Relaxed point defects in GeO2 (P21/c)

Each is one defect in a periodic cell, named by the atoms that it adds and removes. Nearby atoms may have rearranged, and its site needn't be the most stable one. Unless it was free, the lattice is the bulk crystal's, which may come from another functional.

One O vacancy (Ge36O71, charge +2), loosely relaxed in r2SCAN:
107
Lattice="8.4648 0 -5.1829 -1.1167 -8.6399 5.2023 -5.1148 0 -10.4239" pbc="T T T"
O 2.286 -0.91 -14.401
Ge 2.782 -2.124 -13.048
Ge 0.07 -2.116 -11.985
O 1.725 -1.23 -11.786
O 1.755 -5.533 -11.717
O 3.342 -3.47 -11.572
Ge -2.432 -0.011 -11.521
Ge 4.911 -0.064 -11.407
O -0.953 -0.982 -10.921
O 0.531 -3.237 -10.583
Ge 2.046 -4.159 -10.469
O -3.531 -0.965 -10.264
O 3.81 -1.03 -10.23
O -1.967 -3.289 -9.926
Ge -0.514 -4.288 -9.314
O 1.141 -5.21 -9.203
O 1.167 -0.944 -9.19
O 2.782 -7.335 -9.1
O 2.739 -3.138 -9.05
O -4.582 -3.099 -9.019
Ge 4.353 -2.174 -8.866
Ge -2.98 -2.101 -8.922
O -1.52 -5.459 -8.294
O 5.844 -1.187 -8.306
O -1.492 -1.121 -8.317
O 0.09 -7.46 -8.001
O 0.074 -3.136 -7.98
Ge 1.671 -6.455 -7.826
Ge 1.675 -2.163 -7.8
O 3.311 -5.492 -7.694
O -4.072 -5.498 -7.594
O -4.076 -1.168 -7.639
O 3.27 -1.192 -7.639
O -2.452 -3.115 -7.367
O -2.492 -7.499 -7.33
O 4.848 -3.194 -7.307
Ge -1.011 -6.509 -6.749
Ge 6.328 -2.188 -6.72
Ge -0.982 -2.135 -6.731
O 0.59 -5.536 -6.598
O 0.613 -1.214 -6.573
O 2.213 -7.704 -6.447
Ge -3.43 -4.246 -6.434
O 2.197 -3.404 -6.446
Ge 3.815 -4.339 -6.266
Ge 3.809 -0.017 -6.283
O -2.115 -5.359 -5.718
O 5.303 -5.342 -5.68
O -2.065 -1.063 -5.67
O 5.298 -1.008 -5.705
O -0.476 -7.645 -5.383
O -0.513 -3.355 -5.395
O 6.877 -3.323 -5.347
Ge 1.121 -8.627 -5.207
Ge 1.11 -4.328 -5.209
Ge 1.134 -0.004 -5.188
O 2.718 -5.33 -5.051
O 2.719 -0.996 -5.035
O 4.291 -7.656 -4.668
O -3.061 -7.62 -4.706
O -3.18 -3.481 -4.706
O 4.294 -3.313 -4.701
Ge -1.547 -8.629 -4.137
Ge -1.582 -4.348 -4.135
Ge 5.778 -4.3 -4.112
O 0.028 -5.286 -3.997
O 0.04 -0.95 -3.978
O 1.65 -7.427 -3.829
O 1.628 -3.112 -3.841
Ge 3.257 -6.466 -3.666
Ge 3.236 -2.155 -3.685
Ge -4.027 -6.679 -3.477
O -2.625 -5.519 -3.094
O 4.748 -5.462 -3.076
O 4.734 -1.141 -3.117
O -1.027 -7.478 -2.762
O -1.055 -3.178 -2.788
O 6.318 -7.46 -2.735
O 6.325 -3.152 -2.735
Ge 0.572 -6.489 -2.604
Ge 0.55 -2.18 -2.615
O 2.157 -5.483 -2.435
O 2.142 -1.169 -2.441
O 3.737 -7.49 -2.095
O 3.723 -3.157 -2.112
O -3.565 -7.568 -1.997
Ge -2.075 -6.494 -1.473
Ge 5.207 -6.484 -1.504
O -0.499 -5.534 -1.372
O -0.528 -1.222 -1.403
O 1.088 -7.702 -1.22
O 1.076 -3.372 -1.22
Ge 2.686 -4.324 -1.08
O 4.176 -5.308 -0.482
O 5.76 -7.631 -0.157
O -1.582 -7.663 -0.144
Ge 0.01 -4.312 0.008
O 1.6 -5.303 0.191
O 3.18 -7.623 0.492
Ge -2.682 -8.639 1.093
Ge 4.66 -8.618 1.062
O -1.071 -5.251 1.238
O 0.526 -7.413 1.39
Ge 2.138 -6.484 1.52
Ge -0.563 -6.473 2.593
O -0.021 -7.659 3.985
Ge -1.127 -8.635 5.148

One O vacancy (Ge36O71, charge +1, atomic moments summing to 0.7 μB), loosely relaxed in r2SCAN:
107
Lattice="8.4648 0 -5.1829 -1.1167 -8.6399 5.2023 -5.1148 0 -10.4239" pbc="T T T"
O 2.276 -0.932 -14.395
Ge 2.788 -2.143 -13.031
Ge 0.095 -2.158 -11.957
O 1.723 -1.232 -11.784
O 3.338 -3.425 -11.602
Ge -2.423 -0.015 -11.502
Ge 4.919 -0.025 -11.456
O -0.939 -1.007 -10.918
O 0.609 -3.305 -10.582
Ge 2.162 -4.266 -10.416
O -3.527 -0.982 -10.262
O 3.826 -1.008 -10.234
O -1.949 -3.299 -9.923
Ge -0.48 -4.298 -9.33
O 1.136 -5.25 -9.177
O 1.162 -0.946 -9.187
O 2.75 -7.389 -9.059
O -4.583 -3.105 -9.032
O 2.754 -3.115 -9.027
Ge 4.356 -2.151 -8.866
Ge -2.98 -2.12 -8.914
O -1.511 -5.463 -8.3
O 5.849 -1.171 -8.306
O -1.494 -1.135 -8.314
O 0.08 -7.471 -7.986
O 0.079 -3.142 -7.98
Ge 1.67 -6.472 -7.807
Ge 1.677 -2.16 -7.799
O 3.274 -5.476 -7.652
O -4.079 -5.5 -7.602
O -4.075 -1.169 -7.649
O 3.27 -1.172 -7.632
O -2.496 -7.5 -7.326
O 4.847 -3.175 -7.299
O -2.468 -3.139 -7.35
Ge -1.016 -6.506 -6.742
Ge 6.332 -2.179 -6.719
Ge -0.993 -2.148 -6.739
O 0.586 -5.538 -6.585
O 0.606 -1.214 -6.579
O 2.201 -7.701 -6.435
Ge -3.47 -4.268 -6.385
O 2.193 -3.385 -6.428
Ge 3.808 -4.331 -6.265
Ge 3.807 -0.013 -6.273
O -2.099 -5.348 -5.711
O 5.296 -5.334 -5.686
O -2.064 -1.034 -5.698
O 5.294 -1.01 -5.698
O -0.475 -7.65 -5.382
O -0.503 -3.341 -5.389
O 6.874 -3.326 -5.354
Ge 1.122 -8.638 -5.205
Ge 1.113 -4.324 -5.204
Ge 1.126 0 -5.196
O 2.714 -5.32 -5.036
O 2.716 -0.993 -5.028
O -3.051 -7.637 -4.719
O 4.292 -7.639 -4.691
O -3.144 -3.419 -4.706
O 4.292 -3.312 -4.696
Ge -1.557 -8.63 -4.138
Ge -1.575 -4.326 -4.134
Ge 5.779 -4.307 -4.116
O 0.033 -5.271 -3.989
O 0.038 -0.944 -3.983
O 1.642 -7.425 -3.826
O 1.632 -3.105 -3.83
Ge 3.251 -6.468 -3.669
Ge 3.243 -2.152 -3.673
Ge -4.076 -6.531 -3.625
O -2.607 -5.479 -3.097
O 4.741 -5.47 -3.083
O 4.737 -1.152 -3.1
O -1.032 -7.475 -2.773
O -1.045 -3.16 -2.785
O 6.313 -7.473 -2.749
O 6.322 -3.158 -2.748
Ge 0.563 -6.486 -2.602
Ge 0.555 -2.168 -2.608
O 2.154 -5.487 -2.429
O 2.148 -1.167 -2.432
O -3.608 -7.505 -2.089
O 3.734 -7.493 -2.098
O 3.729 -3.168 -2.101
Ge -2.113 -6.495 -1.515
Ge 5.21 -6.493 -1.51
O -0.513 -5.54 -1.375
O -0.524 -1.218 -1.392
O 6.853 -5.55 -1.327
O 1.083 -7.698 -1.219
O 1.077 -3.378 -1.221
Ge 2.687 -4.331 -1.072
O 4.174 -5.324 -0.485
O -1.593 -7.656 -0.168
O 5.751 -7.645 -0.158
Ge 0.003 -4.32 0.002
O 1.598 -5.308 0.19
O 3.177 -7.629 0.501
Ge -2.687 -8.632 1.073
Ge 4.659 -8.628 1.078
O -1.073 -5.259 1.231
O 0.523 -7.416 1.386
Ge 2.137 -6.48 1.529
Ge -0.564 -6.484 2.595
O -0.024 -7.673 3.991
Ge -1.124 -8.637 5.176

One Ge vacancy (Ge35O72, charge -4), loosely relaxed in r2SCAN:
107
Lattice="8.4648 0 -5.1829 -1.1167 -8.6399 5.2023 -5.1148 0 -10.4239" pbc="T T T"
O 2.224 -1.054 -14.364
Ge 2.764 -2.115 -13.068
Ge 0.089 -2.137 -11.956
O 1.714 -1.227 -11.744
O 3.306 -3.357 -11.643
Ge 4.917 -0.017 -11.48
Ge -2.599 -0.009 -11.42
O -0.926 -0.98 -10.928
O 0.634 -3.305 -10.581
Ge 2.225 -4.321 -10.443
Ge 2.235 -0.007 -10.403
O -3.453 -1.104 -10.291
O 3.833 -0.994 -10.21
O -1.931 -3.334 -9.899
Ge -0.451 -4.313 -9.357
O 1.165 -5.214 -9.177
O 1.156 -0.928 -9.168
O -4.577 -3.138 -9.018
O 2.755 -3.089 -9.03
O 2.77 -7.383 -8.942
Ge 4.374 -2.155 -8.859
Ge -2.998 -2.099 -8.941
O -1.476 -5.482 -8.323
O 5.846 -1.153 -8.322
O -1.475 -1.143 -8.303
O 0.101 -7.483 -7.951
O 0.087 -3.15 -7.984
Ge 1.695 -6.499 -7.833
Ge 1.677 -2.159 -7.806
O -4.054 -5.447 -7.692
O 3.286 -5.428 -7.589
O -4.064 -1.184 -7.619
O 3.271 -1.17 -7.62
O -2.501 -7.492 -7.301
O -2.488 -3.167 -7.328
O 4.867 -3.159 -7.288
Ge -1.007 -6.521 -6.759
Ge -1.019 -2.172 -6.753
Ge 6.395 -2.15 -6.712
O 0.607 -5.538 -6.585
O 0.596 -1.218 -6.591
O 2.204 -7.691 -6.376
O 2.197 -3.359 -6.411
Ge -3.552 -4.321 -6.319
Ge 3.822 -4.311 -6.253
Ge 3.824 -0.014 -6.241
O -2.053 -5.327 -5.729
O 5.292 -5.339 -5.677
O -2.053 -1.01 -5.715
O 5.291 -1.027 -5.714
O -0.465 -7.632 -5.362
O 6.865 -3.373 -5.36
O -0.478 -3.336 -5.4
Ge 1.117 -4.321 -5.204
O -4.631 -5.269 -5.048
O 2.713 -5.306 -5.009
O 2.7 -1.011 -5.046
O -3.056 -7.615 -4.695
O 4.287 -7.632 -4.694
O -3.058 -3.303 -4.732
O 4.288 -3.315 -4.68
Ge -1.59 -8.628 -4.167
Ge -1.588 -4.331 -4.156
Ge 5.787 -4.322 -4.089
O 0.037 -5.283 -3.998
O 0.031 -0.951 -4.033
O 1.639 -7.425 -3.818
O 1.627 -3.104 -3.823
Ge -4.159 -6.492 -3.696
Ge 3.254 -6.471 -3.656
Ge 3.242 -2.122 -3.649
O -2.633 -5.483 -3.12
O 4.722 -5.475 -3.081
O 4.735 -1.151 -3.108
O -1.037 -7.473 -2.789
O 6.298 -7.459 -2.789
O -1.051 -3.215 -2.819
O 6.288 -3.196 -2.716
Ge 0.557 -6.483 -2.602
Ge 0.538 -2.144 -2.575
O 2.133 -1.16 -2.458
O 2.148 -5.492 -2.425
O -3.612 -7.489 -2.087
O 3.71 -7.499 -2.106
O 3.71 -3.16 -2.086
Ge -2.139 -6.487 -1.549
Ge 5.233 -6.544 -1.467
O -0.536 -1.258 -1.467
O -0.521 -5.553 -1.379
O 6.811 -5.504 -1.39
O 1.078 -7.714 -1.24
O 1.07 -3.428 -1.232
Ge 2.685 -4.329 -1.052
O 4.165 -5.308 -0.51
O -1.599 -7.648 -0.198
O 5.687 -7.539 -0.117
Ge 0 -8.635 -0.006
Ge 0.009 -4.32 0.035
O 1.6 -5.337 0.173
O 3.16 -7.662 0.519
Ge 4.834 -8.635 1.012
Ge -2.682 -8.626 1.071
O -1.072 -5.285 1.234
O 0.52 -7.415 1.335
Ge 2.146 -6.506 1.547
Ge -0.53 -6.527 2.66
O 0.011 -7.588 3.955

One Ge vacancy (Ge35O72, charge -3, atomic moments summing to 0.8 μB), loosely relaxed in r2SCAN:
107
Lattice="8.4648 0 -5.1829 -1.1167 -8.6399 5.2023 -5.1148 0 -10.4239" pbc="T T T"
Ge 2.775 -2.128 -13.061
Ge 0.092 -2.143 -11.955
O 1.716 -1.223 -11.76
O 3.308 -3.359 -11.64
Ge 4.919 -0.018 -11.48
Ge -2.568 -0.007 -11.432
O -0.934 -0.989 -10.926
O 0.634 -3.305 -10.581
Ge 2.227 -4.317 -10.436
Ge 2.236 -0.007 -10.405
O -3.475 -1.091 -10.284
O 3.834 -0.995 -10.215
O -1.934 -3.33 -9.903
Ge -0.451 -4.309 -9.352
O 1.159 -5.225 -9.183
O 1.157 -0.932 -9.175
O 2.765 -7.39 -8.959
O -4.575 -3.137 -9.024
O 2.755 -3.09 -9.028
Ge 4.375 -2.154 -8.861
Ge -2.992 -2.117 -8.921
O -1.48 -5.48 -8.321
O 5.851 -1.153 -8.315
O -1.478 -1.148 -8.305
O 0.097 -7.478 -7.967
O 0.086 -3.15 -7.982
Ge 1.697 -6.491 -7.83
Ge 1.679 -2.159 -7.805
O -4.06 -5.452 -7.686
O 3.284 -5.43 -7.595
O -4.065 -1.181 -7.629
O 3.272 -1.168 -7.621
O -2.503 -7.494 -7.303
O -2.487 -3.171 -7.322
O 4.866 -3.158 -7.287
Ge -1.009 -6.515 -6.756
Ge -1.017 -2.173 -6.747
Ge 6.389 -2.158 -6.712
O 0.606 -5.541 -6.588
O 0.597 -1.217 -6.589
O -5.093 -7.59 -6.463
O 2.202 -7.694 -6.389
O 2.197 -3.36 -6.411
Ge -3.552 -4.324 -6.312
Ge 3.82 -4.312 -6.255
Ge 3.82 -0.012 -6.246
O -2.056 -5.332 -5.725
O 5.293 -5.337 -5.68
O -2.052 -1.01 -5.713
O 5.3 -1.012 -5.714
O -0.469 -7.638 -5.37
O 6.869 -3.368 -5.361
O -0.478 -3.338 -5.396
Ge 1.117 -4.321 -5.204
O -4.634 -5.275 -5.048
O 2.713 -5.305 -5.012
O 2.704 -1.005 -5.039
O -3.066 -7.631 -4.694
O 4.287 -7.632 -4.695
O -3.057 -3.306 -4.728
O 4.291 -3.31 -4.683
Ge -1.586 -8.631 -4.163
Ge -1.585 -4.331 -4.154
Ge 5.786 -4.319 -4.096
O 0.038 -5.282 -3.998
O 0.032 -0.948 -4.019
O 7.327 -1.053 -3.946
O 1.638 -7.425 -3.82
O 1.629 -3.102 -3.821
Ge -4.155 -6.485 -3.696
Ge 3.252 -6.47 -3.661
Ge 3.244 -2.127 -3.652
O -2.631 -5.485 -3.121
O 4.722 -5.472 -3.086
O 4.737 -1.148 -3.105
O -1.037 -7.475 -2.788
O 6.3 -7.462 -2.779
O -1.049 -3.211 -2.813
O 6.294 -3.19 -2.724
Ge 0.556 -6.484 -2.604
Ge 0.538 -2.152 -2.579
O 2.148 -5.492 -2.427
O 2.137 -1.165 -2.441
O -3.616 -7.489 -2.093
O 3.713 -7.495 -2.103
O 3.714 -3.162 -2.087
Ge -2.14 -6.489 -1.548
Ge 5.227 -6.526 -1.487
O -0.521 -5.552 -1.38
O 6.81 -5.505 -1.385
O -0.53 -1.253 -1.448
O 1.078 -7.71 -1.234
O 1.075 -3.417 -1.225
Ge 2.685 -4.333 -1.057
O 4.169 -5.312 -0.505
O -1.599 -7.648 -0.193
O 5.707 -7.55 -0.124
Ge -0.002 -8.636 -0.003
Ge 0.008 -4.326 0.028
O 1.601 -5.337 0.172
O 3.167 -7.654 0.517
Ge 4.802 -8.634 1.022
Ge -2.684 -8.624 1.071
O -1.074 -5.283 1.231
O 0.519 -7.419 1.351
Ge 2.142 -6.499 1.546
Ge -0.541 -6.514 2.652

One interstitial O atom (Ge36O73, charge -2), loosely relaxed in r2SCAN:
109
Lattice="8.4648 0 -5.1829 -1.1167 -8.6399 5.2023 -5.1148 0 -10.4239" pbc="T T T"
O 2.277 -0.947 -14.4
Ge 2.797 -2.195 -13.03
Ge 0.096 -2.137 -11.916
O 1.764 -1.303 -11.781
O 3.333 -3.404 -11.643
Ge -2.384 -0.032 -11.461
Ge 4.909 -0.032 -11.48
O -0.992 -1.089 -10.874
O 0.641 -3.331 -10.59
Ge 2.241 -4.314 -10.42
Ge 2.222 -0.001 -10.441
O -3.533 -1.009 -10.255
O 3.837 -1.005 -10.243
O -1.958 -3.354 -9.932
Ge -0.45 -4.306 -9.348
O 1.164 -5.247 -9.192
O -4.593 -3.122 -9.08
O 2.759 -3.082 -9.054
O 1.16 -0.886 -9.15
O 2.747 -7.408 -9.045
Ge -2.984 -2.171 -8.91
Ge 4.382 -2.155 -8.882
O -1.494 -5.458 -8.308
O -1.523 -1.222 -8.347
O 5.841 -1.133 -8.291
O 0.1 -7.409 -8.082
O 0.097 -3.159 -8
Ge 1.683 -6.473 -7.808
Ge 1.684 -2.142 -7.826
O 3.248 -5.446 -7.658
O -4.083 -1.194 -7.66
O -4.067 -5.486 -7.65
O 3.288 -1.163 -7.645
O -2.51 -7.483 -7.327
O -2.508 -3.19 -7.317
O 4.852 -3.156 -7.295
Ge -1.02 -2.155 -6.766
Ge -0.994 -6.524 -6.744
Ge 6.344 -2.161 -6.724
O 2.191 -7.718 -6.459
O 0.607 -5.556 -6.544
O 2.239 -3.374 -6.471
O 0.667 -1.37 -6.473
Ge -3.517 -4.344 -6.278
Ge 3.831 -4.337 -6.277
O -0.5 -7.952 -5.76
O -2.039 -5.362 -5.696
O 5.298 -5.33 -5.68
O -2.039 -0.983 -5.717
O 5.296 -0.997 -5.701
O -0.513 -3.331 -5.429
O 6.88 -3.333 -5.376
Ge 1.143 -4.223 -5.246
O -4.63 -5.313 -5.049
O 2.735 -5.278 -5.04
O 2.735 -0.921 -5.036
O -3.081 -7.65 -4.684
O 4.29 -7.637 -4.692
O -3.037 -3.332 -4.703
O 4.313 -3.283 -4.705
Ge -1.523 -4.368 -4.115
Ge 5.784 -4.3 -4.123
O 0.038 -0.929 -3.977
Ge -1.527 -8.451 -3.944
O 1.698 -7.416 -3.886
O -0.75 -6.796 -3.895
O 1.695 -2.983 -3.889
O 0.243 -4.866 -3.82
Ge -4.107 -6.461 -3.681
Ge 3.265 -6.457 -3.693
Ge 3.278 -2.087 -3.681
O -2.65 -5.455 -3.052
O 4.756 -5.475 -3.099
O 4.759 -1.113 -3.089
O 6.301 -3.153 -2.771
O -1.062 -3.104 -2.784
O 6.318 -7.488 -2.697
Ge 0.54 -6.443 -2.717
Ge 0.571 -2.154 -2.631
O 2.197 -5.515 -2.426
O 2.166 -1.149 -2.418
O -1.392 -8.059 -2.152
O 3.749 -7.492 -2.103
O -3.759 -7.433 -2.079
O 3.747 -3.167 -2.119
Ge -2.153 -6.578 -1.491
Ge 5.228 -6.489 -1.518
O -0.539 -5.583 -1.404
O 6.839 -5.534 -1.362
O -0.507 -1.215 -1.383
O 1.052 -7.694 -1.298
O 1.08 -3.402 -1.266
Ge 2.679 -8.625 -1.088
Ge 2.702 -4.337 -1.097
O 4.191 -5.331 -0.501
O 5.769 -7.65 -0.175
Ge -0.04 -8.603 -0.055
Ge -0.003 -4.357 -0.043
Ge 0.017 0.001 -0.01
O -1.598 -7.525 0.061
O 1.597 -5.33 0.15
O 3.191 -7.601 0.485
Ge -2.689 -8.619 1.095
Ge 4.678 -8.611 1.058
O -1.063 -5.239 1.238
O 0.538 -7.416 1.371
Ge 2.138 -6.466 1.534
Ge -0.544 -6.492 2.598
O -0.011 -7.697 3.985

One interstitial O atom (Ge36O73, charge -1, atomic moments summing to 0.9 μB), loosely relaxed in r2SCAN:
109
Lattice="8.4648 0 -5.1829 -1.1167 -8.6399 5.2023 -5.1148 0 -10.4239" pbc="T T T"
O 2.276 -0.945 -14.398
Ge 2.797 -2.18 -13.02
Ge 0.106 -2.145 -11.93
O 1.747 -1.266 -11.786
O 3.33 -3.393 -11.639
Ge -2.405 -0.015 -11.478
Ge 4.91 -0.027 -11.482
O -0.968 -1.05 -10.879
O 0.644 -3.321 -10.589
Ge 2.243 -4.312 -10.419
O -3.527 -1.006 -10.258
O 3.836 -0.998 -10.241
O -1.951 -3.34 -9.93
Ge -0.444 -4.303 -9.351
O 1.164 -5.248 -9.2
O 1.163 -0.9 -9.163
O -4.6 -3.121 -9.071
O 2.752 -7.409 -9.045
O 2.758 -3.083 -9.048
Ge -2.999 -2.177 -8.909
Ge 4.375 -2.15 -8.88
O -1.53 -1.229 -8.351
O -1.496 -5.456 -8.316
O 5.849 -1.143 -8.296
O 0.1 -7.422 -8.064
O 0.096 -3.154 -7.997
Ge 1.688 -6.469 -7.814
Ge 1.686 -2.142 -7.819
O -4.068 -5.487 -7.653
O 3.254 -5.439 -7.66
O -4.081 -1.188 -7.66
O 3.285 -1.156 -7.645
O -2.504 -7.483 -7.329
O -2.509 -3.195 -7.317
O 4.854 -3.155 -7.298
Ge -0.994 -6.503 -6.769
Ge -1.025 -2.17 -6.762
Ge 6.345 -2.164 -6.723
O 0.609 -5.535 -6.578
O 2.194 -7.707 -6.453
O 2.234 -3.357 -6.456
O 0.643 -1.327 -6.5
Ge -3.522 -4.348 -6.28
Ge 3.825 -4.328 -6.281
O -0.479 -7.844 -5.665
O -2.031 -5.36 -5.69
O 5.295 -5.323 -5.678
O -2.037 -0.982 -5.731
O 5.297 -1 -5.702
O -0.502 -3.318 -5.416
O 6.879 -3.335 -5.376
Ge 1.118 -8.628 -5.23
Ge 1.142 -4.239 -5.249
O -4.626 -5.314 -5.053
O 2.735 -5.281 -5.048
O 2.732 -0.943 -5.034
O -3.073 -7.645 -4.696
O 4.299 -7.637 -4.697
O -3.042 -3.321 -4.709
O 4.311 -3.286 -4.702
Ge -1.566 -8.583 -4.064
Ge -1.539 -4.326 -4.124
Ge 5.785 -4.295 -4.119
O 0.042 -0.937 -3.971
O 1.699 -7.401 -3.874
O 0.184 -5.003 -3.919
O 1.68 -3.024 -3.863
O -0.783 -6.925 -3.669
Ge -4.103 -6.458 -3.683
Ge 3.28 -6.453 -3.704
Ge 3.272 -2.107 -3.678
O -2.639 -5.451 -3.065
O 4.756 -5.467 -3.098
O 4.754 -1.12 -3.088
O -1.043 -3.125 -2.779
O 6.309 -3.149 -2.766
O 6.316 -7.481 -2.716
Ge 0.613 -6.428 -2.652
Ge 0.573 -2.153 -2.617
O 2.208 -5.482 -2.433
O 2.169 -1.153 -2.421
O -1.409 -8.031 -2.227
O 3.744 -7.484 -2.105
O -3.75 -7.428 -2.08
O 3.747 -3.158 -2.106
Ge -2.169 -6.542 -1.491
Ge 5.228 -6.489 -1.518
O -0.53 -5.587 -1.404
O 6.838 -5.53 -1.366
O -0.51 -1.218 -1.383
O 1.056 -7.699 -1.283
O 1.081 -3.4 -1.254
Ge 2.688 -8.632 -1.086
Ge 2.708 -4.324 -1.08
O 4.192 -5.327 -0.499
O 5.766 -7.651 -0.174
Ge -0.018 -8.622 -0.02
O -1.594 -7.567 0.003
Ge -0.001 -4.349 -0.033
O 1.598 -5.329 0.149
O 3.186 -7.609 0.486
Ge -2.685 -8.624 1.089
Ge 4.675 -8.615 1.062
O -1.068 -5.249 1.226
O 0.536 -7.418 1.373
Ge 2.137 -6.467 1.529
Ge -0.55 -6.485 2.597
O -0.021 -7.695 3.979
Ge -1.103 -8.639 5.195

One interstitial Ge atom (Ge37O72, charge +4), loosely relaxed in r2SCAN:
109
Lattice="8.4648 0 -5.1829 -1.1167 -8.6399 5.2023 -5.1148 0 -10.4239" pbc="T T T"
O 2.255 -0.917 -14.392
Ge 2.805 -2.201 -13.165
Ge -0.013 -2.174 -12.014
O 3.308 -3.349 -11.697
O 1.744 -1.297 -11.73
Ge 4.951 -0.078 -11.491
Ge -2.413 -0.004 -11.489
O -0.936 -1.005 -10.918
O 0.612 -3.27 -10.62
Ge 2.258 -2.589 -10.465
Ge 2.216 -6.08 -10.321
O -3.489 -1.017 -10.252
O 3.695 -1.153 -10.206
O -1.905 -3.329 -9.924
Ge -0.419 -4.314 -9.339
Ge -0.46 -0.024 -9.317
O 1.225 -1.033 -9.233
O 2.731 -7.372 -9.056
O 1.166 -5.318 -9.09
O -4.56 -3.116 -9.102
O 2.787 -3.141 -8.877
Ge -2.941 -2.193 -8.887
Ge 4.435 -2.166 -8.736
O -1.473 -5.47 -8.301
O -1.479 -1.19 -8.299
O 5.87 -1.158 -8.251
O 0.125 -3.172 -7.974
O 0.099 -7.507 -7.911
O -4.089 -1.159 -7.694
Ge 1.671 -6.467 -7.621
O -4.116 -5.496 -7.63
O 3.293 -5.54 -7.576
Ge 1.707 -2.162 -7.629
O 3.294 -1.162 -7.571
O -2.512 -7.478 -7.306
O -2.518 -3.197 -7.303
O 4.865 -3.189 -7.233
Ge -1.05 -6.474 -6.717
Ge -1.014 -2.228 -6.731
Ge 6.345 -2.192 -6.68
O 0.574 -1.219 -6.56
O 0.57 -5.551 -6.502
O 2.22 -7.751 -6.394
O 2.204 -3.414 -6.368
Ge -3.572 -4.353 -6.265
Ge 3.813 -4.364 -6.224
O 5.295 -5.361 -5.666
O -2.086 -5.338 -5.679
O -2.081 -1.077 -5.697
O 5.366 -0.926 -5.675
O -0.501 -7.65 -5.353
O -0.484 -3.347 -5.361
O 6.891 -3.318 -5.339
Ge 1.121 -0.013 -5.191
Ge 1.109 -8.469 -5.13
Ge 1.109 -4.331 -5.141
O -4.602 -5.399 -4.984
O 2.698 -5.349 -5.024
O 2.723 -0.992 -5.025
O -3.054 -7.662 -4.686
O 4.224 -7.741 -4.688
O -3.109 -3.351 -4.674
O 4.294 -3.306 -4.697
Ge -1.573 -0.04 -4.152
Ge -1.569 -4.314 -4.117
Ge 5.776 -4.302 -4.139
O 0.042 -0.964 -3.981
O 0.034 -5.277 -3.946
O 1.646 -7.427 -3.77
O 1.642 -3.11 -3.819
Ge 3.244 -6.475 -3.683
Ge 3.224 -2.148 -3.689
Ge -3.979 -6.495 -3.59
O 4.724 -5.479 -3.13
O 4.714 -1.132 -3.094
O -2.571 -5.478 -3.048
O -1.011 -7.521 -2.764
O 6.295 -7.504 -2.793
O -1.042 -3.164 -2.762
O 6.298 -3.128 -2.786
Ge 0.562 -6.474 -2.56
Ge 0.563 -2.192 -2.621
O 2.167 -5.502 -2.417
O 2.136 -1.146 -2.416
O -3.588 -7.536 -2.086
O 3.719 -7.509 -2.113
O 3.696 -3.19 -2.132
Ge 5.154 -6.502 -1.628
Ge -2.1 -6.52 -1.49
O 6.803 -5.527 -1.485
O -0.517 -5.557 -1.361
O -0.521 -1.24 -1.41
O 1.082 -7.702 -1.199
O 1.09 -3.39 -1.234
Ge 2.694 -4.352 -1.064
Ge 2.698 -8.628 -1.028
O 4.232 -5.317 -0.507
O -1.598 -7.676 -0.154
O 5.895 -7.511 -0.155
Ge 0.016 -4.336 -0.039
Ge 0.016 -0.198 -0.049
O 1.609 -5.32 0.181
O 3.205 -7.591 0.516
Ge 4.638 -8.588 1.128
O -1.08 -5.253 1.188
O 0.551 -7.449 1.38
Ge 2.139 -6.439 1.551
Ge -0.582 -6.507 2.449
O -0.1 -7.634 4.053
